Relaxed crystal structures

Sr4In2N (Cmmm), relaxed in r2SCAN:
{"group": "Cmmm", "cell": {"a": 5.179, "b": 15.284, "c": 5.317}, "sites": [["Sr", "2b", 0.5, 0, 0], ["Sr", "2d", 0, 0, 0.5], ["Sr", "4i", 0, 0.1642, 0], ["In", "4j", 0, 0.3158, 0.5], ["N", "2a", 0, 0, 0]]}

Ba4In2N (Cmmm), relaxed in r2SCAN:
{"group": "Cmmm", "cell": {"a": 5.463, "b": 15.595, "c": 5.735}, "sites": [["Ba", "2b", 0.5, 0, 0], ["Ba", "2d", 0, 0, 0.5], ["Ba", "4i", 0, 0.1664, 0], ["In", "4j", 0, 0.3162, 0.5], ["N", "2a", 0, 0, 0]]}

Ca3InN (Pm-3m), relaxed in PBEsol:
{"group": "Pm-3m", "cell": {"a": 4.881}, "sites": [["Ca", "3c", 0, 0.5, 0.5], ["In", "1a", 0, 0, 0], ["N", "1b", 0.5, 0.5, 0.5]]}

Yb2InN (Cmcm), relaxed in r2SCAN:
{"group": "Cmcm", "cell": {"a": 3.466, "b": 19.127, "c": 4.87}, "sites": [["Yb", "4c", 0, 0.1152, 0.25], ["Yb", "4c", 0, 0.2866, 0.25], ["In", "4c", 0, 0.4569, 0.25], ["N", "4c", 0, 0.7046, 0.25]]}

Ca4In2N (Cmmm), relaxed in r2SCAN:
{"group": "Cmmm", "cell": {"a": 4.869, "b": 14.416, "c": 4.957}, "sites": [["Ca", "2b", 0.5, 0, 0], ["Ca", "2d", 0, 0, 0.5], ["Ca", "4i", 0, 0.1626, 0], ["In", "4j", 0, 0.3181, 0.5], ["N", "2a", 0, 0, 0]]}
